Relaxed structures: amorphous Zr55Ni35N10

A learned potential made each cell by melting and quenching, and DFT then relaxed it at 0 K.

A cell of the glass, with its volume free (10 N, 35 Ni and 55 Zr atoms), relaxed in r2SCAN:
100
Lattice="11.8471 0 0 0 11.8471 0 0 0 11.8471" pbc="T T T"
N 10.794 6.442 0.081
Zr 3.772 11.168 0.088
Ni 7.392 6.681 0.332
Ni 8.495 8.842 0.303
Zr 5.859 9.003 0.396
Zr 8.708 11.326 0.396
Zr 4.651 2.421 0.529
Zr 0.185 8.305 0.526
Zr 10.268 2.259 0.813
Ni 0.766 3.235 0.956
N 8.271 1.55 1.348
Zr 3.268 4.913 1.385
Zr 2.064 1.196 1.613
Zr 11.497 11.376 1.667
Zr 6.369 0.58 1.816
Zr 0.092 5.45 1.761
N 4.152 0.694 1.882
Zr 9.363 7.171 1.857
Zr 3.134 7.994 1.899
Zr 7.796 3.653 2.181
Ni 9.789 9.688 2.268
Ni 1.718 10.1 2.297
N 5.21 8.573 2.543
Zr 6.237 6.619 2.745
Ni 5.378 4.018 2.764
Ni 10.204 4.027 2.994
Zr 4.237 10.6 3.025
Ni 1.994 3.738 3.086
Zr 7.202 9.578 3.077
Zr 9.087 0.705 3.231
Ni 2.03 6.376 3.592
Zr 0.065 2.131 3.721
Zr 4.2 1.806 3.81
N 7.938 7.596 3.837
Zr 0.048 8.145 3.897
Ni 11.071 10.665 4.078
Ni 6.846 2.409 4.227
Ni 4.312 7.663 4.293
Ni 2.331 8.953 4.498
Zr 3.976 5.162 4.743
Zr 9.17 6.033 4.663
Zr 1.618 11.345 4.798
N 4.119 11.725 4.932
Ni 6.915 4.795 5.032
Zr 0.358 4.93 5.08
Zr 6.623 0.041 5.207
Ni 2.49 3.033 5.288
Zr 9.05 9.343 5.264
Zr 9.314 3.127 5.366
N 6.685 9.663 5.401
Zr 10.449 0.35 5.938
Zr 6.589 7.454 5.861
Zr 4.434 9.787 6.022
Ni 0.101 9.526 6.235
Ni 0.545 2.137 6.344
N 10.262 5.035 6.365
Zr 5.719 3.24 6.495
Zr 2.263 7.294 6.515
Zr 3.364 1.096 6.698
N 8.669 11.167 6.699
Zr 11.014 7.082 7.11
Ni 2.266 9.882 7.23
Zr 2.527 4.219 7.642
Zr 7.066 9.962 7.603
Ni 0.711 11.666 7.588
Zr 8.424 5.193 7.692
Ni 8.765 7.896 7.65
N 5.652 8.147 7.725
Ni 5.409 0.143 7.917
Zr 7.98 1.207 7.881
Zr 11.263 3.907 7.954
Zr 4.945 5.917 8.115
Ni 10.784 1.421 8.216
Zr 10.165 10.332 8.214
Ni 1.455 1.955 8.549
Ni 6.987 3.869 9.118
Zr 4.261 8.977 9.116
Zr 4.835 2.522 9.225
Ni 2.682 6.839 9.245
Zr 2.804 11.682 9.249
Zr 0.931 8.982 9.332
Ni 9.302 2.942 9.392
Zr 7.011 7.467 9.574
Ni 9.197 0.418 9.92
Ni 8.243 9.84 9.944
Zr 9.967 7.665 10.168
Zr 6.237 11.496 10.249
Zr 11.787 0.478 10.341
Ni 3.57 4.847 10.334
Zr 0.532 5.742 10.352
Ni 11.456 3.217 10.544
Zr 2.171 2.879 10.729
Ni 4.601 7.038 10.958
Ni 10.618 10.083 10.983
Zr 7.569 2.223 11.191
Ni 2.845 8.852 11.189
Zr 9.3 4.898 11.276
Zr 5.998 4.922 11.353
Ni 1.295 10.641 11.612
Ni 2.314 6.635 11.692

A cell of the glass, with its volume free (10 N, 35 Ni and 55 Zr atoms), relaxed in r2SCAN:
100
Lattice="11.8495 0 0 0 11.8495 0 0 0 11.8495" pbc="T T T"
Ni 4.295 5.338 0.237
Zr 9.311 3.622 0.392
Ni 6.766 4.925 0.493
Zr 10.553 0.353 0.561
Zr 8.294 6.877 0.552
Zr 2.614 7.313 0.583
Ni 3.644 11.508 0.642
Ni 7.005 2.166 0.679
N 11.555 4.235 0.877
Ni 8.039 0.011 1.001
Zr 1.417 10.255 1.027
Zr 10.655 8.678 1.112
Ni 4.81 9.573 1.329
N 0.496 0.83 1.597
Zr 2.473 1.55 1.787
Zr 5.044 3.422 1.754
Zr 7.488 9.5 1.761
Zr 1.76 4.694 1.968
Zr 5.395 6.969 2.037
Zr 11.405 2.644 2.443
Ni 9.766 10.668 2.506
Zr 5.843 0.26 2.589
Zr 10.693 5.708 2.57
Ni 0.879 7.638 2.67
N 9.482 3.787 2.768
Ni 3.33 8.395 2.809
Zr 8.444 1.845 2.975
Zr 7.635 4.796 3.077
Zr 3.466 10.795 3.481
Zr 0.209 11.558 3.519
Ni 5.882 9.548 3.72
Ni 3.621 4.014 3.821
N 0.231 4.38 3.757
Ni 3.092 6.352 3.941
Ni 3.721 1.389 4.077
Zr 7.939 7.519 4.089
Ni 5.428 5.478 4.321
Zr 10.731 8.647 4.285
N 7.058 0.903 4.464
Ni 10.269 1.134 4.57
Zr 1.523 2.847 4.634
Zr 8.433 10.966 4.572
Zr 5.761 2.694 4.666
Zr 1.794 8.866 4.904
Zr 10.25 3.889 5.055
Zr 0.911 5.912 5.241
Ni 9.887 6.409 5.339
Zr 4.886 7.882 5.344
Ni 1.903 11.696 5.395
Zr 5.693 11.497 5.755
Ni 7.085 9.23 5.999
Ni 10.966 10.596 6.112
Zr 8.189 1.918 6.359
Zr 7.123 5.205 6.369
Ni 3.602 9.995 6.448
Zr 11.614 1.134 6.53
Zr 3.649 4.84 6.46
Ni 0.008 8.35 6.645
Zr 3.329 1.488 6.765
Ni 5.624 3.03 7.141
Ni 9.432 5.035 7.31
Zr 8.961 8.02 7.272
N 1.824 5.676 7.437
Ni 6.197 7.171 7.617
Zr 1.089 3.56 7.684
Zr 8.742 11.147 7.728
Zr 2.869 7.609 7.835
Zr 1.398 10.428 7.788
Zr 11.605 6.32 8.17
Ni 5.364 5.044 8.442
Zr 5.961 0.909 8.476
Zr 6.08 9.574 8.45
Ni 10.786 9.587 8.461
Ni 7.628 3.444 8.56
Ni 3.89 11.252 8.58
Ni 1.733 1.187 8.725
Ni 3.661 3.172 8.801
Zr 10.235 3.417 9.036
Zr 11.249 0.398 9.413
N 7.299 11.266 9.418
Zr 8.263 5.815 9.514
N 0.266 4.503 9.627
Zr 2.371 5.357 9.789
N 3.079 7.472 10.127
Ni 10.14 7.828 10.096
Zr 0.935 8.364 10.145
Zr 8.338 1.234 10.295
Zr 5.21 6.852 10.254
Zr 5.852 3.499 10.422
Ni 1.628 11.284 10.445
Zr 8.62 9.767 10.54
Zr 3.526 1.274 10.554
Zr 3.626 9.584 10.561
N 10.353 1.989 10.779
Ni 11.168 10.163 10.858
Zr 0.547 2.918 11.147
Zr 11.318 5.845 11.282
Zr 6.032 11.349 11.299
Ni 6.271 8.703 11.407
Ni 3.081 3.438 11.746

A cell of the glass, with its volume free (10 N, 35 Ni and 55 Zr atoms), relaxed in r2SCAN:
100
Lattice="11.8632 0 0 0 11.8632 0 0 0 11.8632" pbc="T T T"
Zr 6.098 11.226 0.049
Ni 10.865 11.86 0.25
Zr 11.631 5.45 0.396
Ni 8.907 4.292 0.459
Ni 0.823 10.361 0.772
Zr 7.563 6.926 0.917
Ni 1.077 7.818 0.901
Ni 8.717 9.203 0.978
Zr 4.145 1.525 1.115
Ni 6.458 4.773 1.141
Zr 4.206 7.219 1.247
Zr 10.621 2.517 1.318
Zr 1.769 3.357 1.595
Ni 6.073 9.108 1.619
Zr 7.159 2.295 1.787
Zr 3.248 10.407 1.822
Ni 10.025 7.11 1.866
Zr 9.004 11.56 2
Ni 2.333 5.74 2.07
Zr 0.435 0.465 2.78
Zr 11.345 9.08 2.775
Zr 4.655 4.205 2.943
Zr 8.669 4.989 2.914
N 5.165 1.982 3.029
Ni 6.126 6.731 3.043
Ni 2.224 8.163 2.955
Zr 5.879 11.649 3.136
Zr 0.098 5.664 3.366
Zr 7.967 8.891 3.415
N 7.755 0.944 3.514
Zr 4.864 8.798 4.043
N 3.924 10.929 3.982
Zr 3.259 1.32 4.138
Zr 9.571 2.02 4.107
Ni 0.362 2.762 4.103
Ni 2.251 4.131 4.12
Ni 10.472 11.065 4.259
N 6.579 10.055 4.651
Zr 2.03 10.204 4.743
Zr 3.006 6.429 4.78
Ni 0.619 7.897 4.845
Zr 6.252 2.335 4.973
Ni 8.132 4.108 5.122
Ni 10.513 4.401 5.1
Zr 9.413 7.018 5.175
Zr 7.98 11.595 5.349
Ni 0.498 0.492 5.377
Zr 6.35 5.856 5.427
Ni 4.268 4.093 5.668
Zr 4.931 11.198 5.991
Zr 11.122 9.674 6.274
Ni 8.471 2.233 6.541
Zr 0.081 6.137 6.478
Zr 7.026 8.837 6.482
Ni 10.181 0.2 6.618
Zr 2.109 3.165 6.672
Zr 11.136 2.415 6.784
N 7.982 6.818 6.827
Ni 4.566 8.574 6.785
Ni 4.324 1.826 6.859
Ni 4.396 6.288 7.063
N 6.805 10.974 7.236
Zr 2.163 8.483 7.344
Zr 8.957 4.782 7.492
Zr 2.163 11.728 7.535
Ni 2.262 5.518 7.748
N 4.337 0.255 7.989
Zr 6.625 1.123 8.197
Zr 4.922 4.072 8.213
Zr 9.583 7.851 8.196
Ni 11.842 4.355 8.27
Zr 8.624 10.721 8.346
Ni 9.32 1.532 8.564
Zr 6.695 6.653 8.567
Ni 0.111 9.194 8.715
Ni 0.936 1.789 8.78
Zr 5.207 10.32 8.921
Zr 11.286 11.592 9.337
Zr 0.518 6.755 9.539
Zr 3.786 6.911 9.621
Zr 3.788 1.544 9.724
N 7.119 11.146 9.958
Zr 10.648 3.097 10.132
Zr 1.76 3.914 10.128
Zr 7.368 3.995 10.356
Zr 9.404 6.074 10.366
Zr 7.394 8.814 10.529
Zr 2.084 9.266 10.677
Zr 8.503 0.987 10.908
Ni 5.968 2.101 10.898
Ni 5.922 6.301 10.929
Ni 9.191 10.548 10.89
Ni 3.568 11.201 11.134
Ni 4.757 8.882 11.214
Zr 10.826 8.757 11.407
Zr 1.204 1.087 11.532
N 2.857 2.597 11.541
Ni 2.254 6.158 11.489
Zr 4.341 4.254 11.592
N 0.257 3.287 11.775

A cell of the glass, with its volume free (10 N, 35 Ni and 55 Zr atoms), relaxed in r2SCAN:
100
Lattice="11.8645 0 0 0 11.8645 0 0 0 11.8645" pbc="T T T"
N 0.425 7.568 0.226
Zr 6.619 5.76 0.369
Ni 3.448 11.029 0.356
Ni 4.214 6.6 0.614
Ni 8.663 7.432 0.681
Zr 10.448 0.624 0.805
Zr 2.455 8.702 0.754
Ni 5.953 11.112 0.898
Zr 11.592 3.776 0.98
Zr 11.035 9.32 1
Zr 3 3.682 1.353
Zr 6.155 2.732 1.463
Zr 5.544 8.606 1.62
Ni 8.662 2.503 1.709
N 9.376 10.663 1.731
Ni 3.214 1.325 1.763
Ni 0.738 1.722 2.005
N 1.494 5.167 1.961
Zr 9.02 5.049 2.06
Zr 1.527 11.126 2.151
Zr 11.783 6.646 2.276
Ni 5.111 5.006 2.376
Zr 7.842 0.137 2.667
Ni 7.067 6.626 2.681
Zr 8.61 8.867 2.807
Zr 3.041 6.612 3.003
Zr 4.501 11.542 2.967
N 10.842 4.658 3.152
Ni 1.156 8.726 3.193
Ni 3.731 9.177 3.471
Zr 10.203 2.514 3.647
Zr 10.693 11.165 3.556
Ni 6.342 10.036 3.674
Ni 7.358 2.53 3.881
Zr 4.386 2.625 4.005
Zr 1.045 4.302 3.976
Zr 1.383 1.342 4.361
Zr 6.633 4.755 4.501
Ni 3.841 4.995 4.776
Zr 6.39 7.741 4.843
Zr 10.843 8.516 4.796
Ni 6.253 0.601 4.9
Zr 10.158 5.521 5.098
Zr 1.925 10.258 5.116
Ni 8.693 1.129 5.341
Ni 3.909 8 5.611
Zr 8.259 10.463 5.604
Ni 3.749 0.842 5.658
Ni 8.634 3.561 5.721
Zr 1.378 7.031 5.825
Zr 4.961 10.48 5.944
Ni 11.181 11.671 5.925
Ni 8.76 7.822 6.3
Zr 2.56 3.252 6.532
Zr 10.97 2.254 6.622
Ni 1.549 0.608 6.737
Ni 0.07 4.667 6.826
Zr 5.852 2.466 6.881
Zr 4.642 5.77 7.018
Zr 0.146 9.641 7.225
Ni 9.442 0.154 7.468
Zr 7.818 5.412 7.524
Ni 8.33 2.394 7.763
Zr 6.262 8.526 7.801
Zr 10.587 7.015 8.021
N 0.99 7.725 7.989
Zr 3.069 8.72 8.025
N 4.856 10.296 8.103
Zr 3.621 0.27 8.383
Ni 1.061 2.598 8.536
N 6.276 6.459 8.493
Zr 1.51 5.672 8.623
Zr 9.151 9.77 8.58
Zr 6.647 11.704 8.607
Zr 0.251 0.149 8.864
N 5.297 1.75 8.964
Zr 10.385 3.954 9.125
N 9.188 5.767 9.222
Zr 3.668 3.286 9.405
N 7.17 9.606 9.597
Zr 9.197 1.061 9.796
Zr 6.871 3.127 9.927
Zr 4.617 6.488 9.914
Zr 7.748 7.323 9.985
Ni 2.401 10.499 10.011
Zr 0.62 8.5 10.067
Zr 5.005 9.712 10.352
Ni 11.359 2.027 10.628
Ni 1.09 3.845 10.576
Ni 9.937 8.598 10.643
Ni 10.638 10.855 10.553
Zr 4.975 0.99 11.136
Zr 1.923 1.328 11.239
Zr 10.507 6.208 11.182
Ni 9.184 3.202 11.47
Ni 4.83 4.197 11.454
Zr 8.07 10.295 11.632
Ni 0.837 10.911 11.645
Ni 7.534 1.094 11.747
Zr 1.802 5.92 11.745

A cell of the glass, with its volume free (10 N, 35 Ni and 55 Zr atoms), relaxed in r2SCAN:
100
Lattice="11.8793 0 0 0 11.8793 0 0 0 11.8793" pbc="T T T"
Zr 6.241 2.637 0.073
Ni 2.28 0.067 0.225
Zr 10.843 5.688 0.386
Zr 5.7 8.812 0.393
Zr 11.524 0.611 0.504
N 7.016 4.706 0.584
Ni 3.691 6.717 0.849
Zr 2.609 9.103 0.874
Ni 0.257 9.753 0.896
Zr 7.948 6.71 0.956
Ni 10.626 2.995 1.197
Ni 3.65 3.924 1.173
Zr 7.933 0.248 1.282
Ni 0.778 7.253 1.284
Ni 8.176 9.495 1.272
Ni 4.324 10.813 1.378
Ni 10.201 10.812 1.869
Zr 8.505 3.806 2.042
Zr 4.267 1.391 2.088
Zr 1.275 2.802 2.084
N 9.541 5.881 2.249
Zr 5.608 4.816 2.336
Zr 10.482 8.029 2.46
Zr 2.294 5.662 2.621
Zr 1.561 11.597 2.813
Ni 7.083 8.33 3.14
Zr 4.548 7.64 3.318
Zr 10.32 1.297 3.382
Zr 5.843 10.604 3.363
N 2.627 1.592 3.585
Ni 3.385 10.046 3.564
Zr 11.015 4.842 3.655
Ni 11.445 10.115 3.762
N 4.261 5.536 3.972
Zr 8.715 10.425 3.984
Zr 8.448 6.394 4.114
Zr 1.403 8.351 4.104
Zr 7.112 1.579 4.212
Zr 3.788 3.394 4.429
Ni 8.233 3.832 4.705
Ni 1.323 4.446 4.655
N 9.107 0.6 5.035
Zr 0.992 1.962 5.08
Zr 3.82 0.428 5.151
Zr 6.038 5.416 5.278
Ni 1.754 10.665 5.428
Zr 10.387 8 5.684
Zr 3.007 6.108 5.787
Ni 5.809 10.923 5.991
Zr 10.944 11.255 5.971
Zr 3.891 9.097 6.08
Zr 9.897 2.488 6.222
Ni 9.712 5.346 6.211
Zr 7.216 8.694 6.171
N 9.131 9.834 6.185
Ni 6.335 2.314 6.563
Ni 2.395 3.405 6.69
Zr 0.199 5.123 6.903
Zr 8.059 11.774 6.865
Ni 4.744 4.281 7.043
Ni 8.044 6.799 7.325
Zr 0.921 8.906 7.422
Zr 7.635 4.374 7.55
Ni 3.8 11.122 7.513
Zr 1.446 0.413 7.678
Ni 5.869 0.251 8.11
Zr 4.144 2.02 8.076
Zr 5.237 6.565 8.087
Ni 2.675 7.246 8.133
N 11.695 10.806 8.11
Ni 6.084 9.757 8.212
Ni 0.545 2.864 8.278
Zr 9.814 9.556 8.301
Ni 10.049 3.845 8.574
Zr 10.459 0.708 8.933
Zr 10.128 6.567 8.94
Zr 2.682 4.749 9.007
Zr 7.512 1.898 9.224
Ni 5.57 3.732 9.381
Zr 3.848 9.312 9.471
Ni 0.27 5.18 9.564
Ni 2.993 11.851 9.644
Zr 7.323 7.82 9.843
Ni 1.04 1.196 10.192
Zr 0.679 10.48 10.197
Zr 7.778 10.899 10.154
N 5.942 9.679 10.282
Ni 3.683 7.075 10.372
Zr 1.168 7.377 10.515
Zr 8.364 4.539 10.646
Zr 11.475 3.162 10.717
N 9.087 6.6 10.922
Zr 5.033 11.768 11
N 7.082 0.841 11.173
Zr 3.067 2.466 11.165
Zr 5.29 5.437 11.206
Ni 10.01 11.04 11.2
Ni 9.076 1.75 11.351
Zr 10.058 8.576 11.403
Ni 1.829 5.028 11.676

A cell of the glass, with its volume free (10 N, 35 Ni and 55 Zr atoms), relaxed in r2SCAN:
100
Lattice="11.8482 0 0 0 11.8482 0 0 0 11.8482" pbc="T T T"
Zr 11.226 6.224 0.006
Zr 10.189 0.092 0.445
Ni 9.031 2.245 0.363
N 1.456 9.772 0.541
Ni 1.523 1.705 0.622
N 9.053 6.074 0.562
N 1.548 6.342 0.55
Ni 8.737 9.814 0.56
Ni 5.043 11.834 0.583
Ni 3.113 3.682 0.777
Zr 3.618 9.764 0.878
Ni 6.914 3.373 0.967
Zr 7.024 6.086 1.395
Zr 3.625 6.563 1.412
Ni 11.33 2.389 1.819
Zr 7.08 0.844 1.895
Zr 6.539 9.219 1.87
Zr 9.466 4.242 2.028
Ni 5.017 4.542 1.958
Zr 1.057 4.678 1.989
Zr 4.003 1.855 2.136
Zr 9.554 7.713 2.145
Zr 0.953 8.129 2.05
Ni 10.642 10.171 2.267
Zr 1.249 11.427 2.42
Ni 8.478 10.89 2.776
N 7.474 7.553 3.051
Ni 11.186 5.968 3.154
Ni 3.622 8.662 3.276
Ni 3.222 4.184 3.44
Zr 10.108 1.15 3.468
N 5.726 1.322 3.549
Zr 4.588 11.132 3.58
N 2.845 0.669 3.708
Zr 6.532 3.458 3.652
Zr 1.291 2.275 4.081
Zr 5.511 7.173 4.053
Ni 10.934 3.665 4.156
Zr 8.534 6.076 4.426
Ni 11.31 7.887 4.443
Ni 1.684 9.248 4.389
N 0.177 0.426 4.484
Zr 1.954 6.566 4.466
Zr 8.018 9.274 4.565
Zr 11.105 10.353 4.763
Zr 7.135 0.459 5.209
Zr 4.124 1.884 5.223
Zr 4.302 4.899 5.584
Zr 2.101 11.418 5.645
Zr 8.928 3.288 5.803
N 4.838 11.706 5.793
Ni 1.908 4.118 5.869
Zr 11.298 5.643 5.886
Ni 3.397 8.019 5.933
Ni 6.798 5.187 5.985
Ni 6.167 2.848 6.173
Ni 7.288 7.57 6.235
Zr 5.313 9.681 6.159
Zr 11.11 1.169 6.433
Ni 0.866 8.466 6.534
Zr 10.064 8.462 6.718
Ni 1.902 1.779 7.021
Ni 9.326 11.114 6.997
Ni 7.972 1.624 7.44
Zr 2.17 6.304 7.711
Zr 5.319 6.85 7.726
Zr 5.036 0.633 7.916
Zr 8.811 5.924 7.869
Zr 0.292 3.654 8.006
Zr 3.539 3.528 8.216
Zr 6.706 3.764 8.309
Zr 7.651 9.056 8.266
Zr 2.909 9.345 8.288
Zr 11.817 10.681 8.28
Ni 9.51 3.371 8.449
Ni 2.446 0.077 8.491
Ni 7.376 11.523 8.544
Ni 5.414 9.838 8.73
Zr 11.499 7.523 9.013
Zr 9.657 0.909 9.3
Ni 1.447 2.02 9.508
N 5.149 2.625 9.464
Ni 10.834 5.135 9.561
Ni 9.468 10.097 9.712
Ni 6.776 6.2 9.817
Ni 3.8 6.289 9.766
Ni 4.032 10.917 10.277
N 11.127 11.284 10.333
Zr 6.91 1.812 10.591
Zr 1.943 4.777 10.697
Zr 3.655 1.689 10.764
Zr 8.595 4.499 10.812
Zr 8.656 7.653 10.848
Zr 5.288 8.056 10.776
Zr 6.885 10.763 10.942
Zr 1.418 11.411 10.934
Zr 5.179 4.432 11.037
Zr 2.014 7.945 10.971
Zr 11.44 2.909 11.142
Zr 11.198 9.306 11.538
